Relaxed point defects in In2AsSe (P-3m1)

Each is one defect in a periodic cell, named by the atoms that it adds and removes. Nearby atoms may have rearranged, and its site needn't be the most stable one. Unless it was free, the lattice is the bulk crystal's, which may come from another functional.

In in place of one Se atom (As14In29Se13, charge +2, atomic moments summing to 0.5 μB), relaxed in r2SCAN+rVV10:
56
Lattice="8.3747 7.2527 0 -2.0937 10.8791 0 0 0 15.3213" pbc="T T T"
In 2.171 3.641 1.377
In -0.013 7.286 1.441
In 4.186 7.277 1.425
In 2.078 10.913 1.401
In 6.195 10.94 1.417
In 6.267 18.074 1.36
In 4.16 14.502 1.455
As -0.006 2.427 2.173
As 2.086 6.043 2.411
As 6.273 6.057 2.441
As 4.164 9.682 2.449
As 0.002 9.705 2.45
As 2.089 13.287 2.511
As 6.289 13.321 2.472
In -0.008 2.427 4.693
In 2.148 6.097 4.991
In 6.317 6.064 5.016
In -0.019 9.67 5.03
In 4.155 9.731 5.026
In 6.248 13.31 5.053
In 2.076 13.368 5.091
Se 0.046 4.733 6.078
Se 6.38 8.563 6.087
Se -0.137 12.174 6.135
Se 4.213 4.921 6.19
Se 2.088 8.49 6.177
Se 4.171 12.12 6.207
Se 6.284 15.735 6.192
In -0.041 2.569 8.3
Se -0.018 9.587 9.137
Se 2.152 13.268 9.116
Se 2.04 5.943 9.216
Se 6.263 6.069 9.179
Se 4.141 9.596 9.163
Se 6.293 13.264 9.186
In -0.016 12.085 10.2
In 4.193 4.758 10.31
In 2.038 8.419 10.33
In 4.185 12.038 10.299
In 6.262 15.724 10.312
In -0.057 5.063 10.546
In 6.072 8.376 10.454
As -0.001 12.056 12.817
As 4.237 4.829 12.877
As 2.116 8.434 12.902
As 4.154 12.082 12.863
As 6.288 15.633 12.882
As 6.364 8.476 12.988
As 0.029 4.742 13.06
In 2.22 3.54 13.915
In 0.032 7.238 13.934
In 4.221 7.227 13.91
In -2.009 10.782 13.897
In 2.086 10.862 13.904
In 6.196 10.902 13.964
In 4.199 14.466 13.961

In in place of one Se atom (As14In29Se13, charge -2, atomic moments summing to 0.5 μB), relaxed in r2SCAN+rVV10:
56
Lattice="8.3747 7.2527 0 -2.0937 10.8791 0 0 0 15.3213" pbc="T T T"
In 2.076 3.666 1.35
In 6.257 10.92 1.331
In -0.025 7.297 1.402
In 4.179 7.295 1.404
In 8.355 7.288 1.367
In 2.076 10.932 1.411
In 4.165 14.554 1.409
As -0.018 2.463 2.398
As 2.08 6.076 2.421
As -0.018 9.718 2.44
As 4.183 9.72 2.425
As 2.073 13.349 2.443
As 6.266 13.321 2.426
As 6.279 6.093 2.455
In 0.013 2.513 4.955
In 2.103 6.131 4.993
In 6.28 6.148 5.031
In -0.016 9.734 5.018
In 4.199 9.724 5.011
In 2.115 13.373 5.02
In 6.264 13.373 4.997
Se 0.008 4.923 6.127
Se 2.083 8.535 6.15
Se -0.007 12.189 6.149
Se 4.192 4.931 6.15
Se 6.347 8.58 6.201
Se 4.206 12.16 6.159
Se 6.269 15.783 6.155
In -0.015 2.268 8.693
Se 6.204 5.838 9.213
Se 2.203 6.059 9.219
Se 0.018 9.429 9.239
Se 4.077 9.626 9.236
Se 2.135 13.141 9.223
Se 6.25 13.292 9.226
In 0.055 4.653 10.12
In 6.329 8.39 10.169
In -0.109 11.976 10.201
In 4.156 4.667 10.341
In 4.228 12.021 10.347
In 2.108 8.38 10.433
In 6.242 15.646 10.364
As 0.004 4.852 12.779
As 6.255 8.428 12.82
As 0.013 12.058 12.834
As 4.165 4.801 12.919
As 4.196 12.069 12.927
As 6.273 15.719 12.941
As 2.093 8.448 12.997
In 6.34 10.843 13.844
In 0 0.038 13.887
In 2.042 3.592 13.867
In -0.014 7.198 13.928
In 4.227 7.225 13.934
In 2.079 10.896 13.943
In 4.185 14.489 13.931
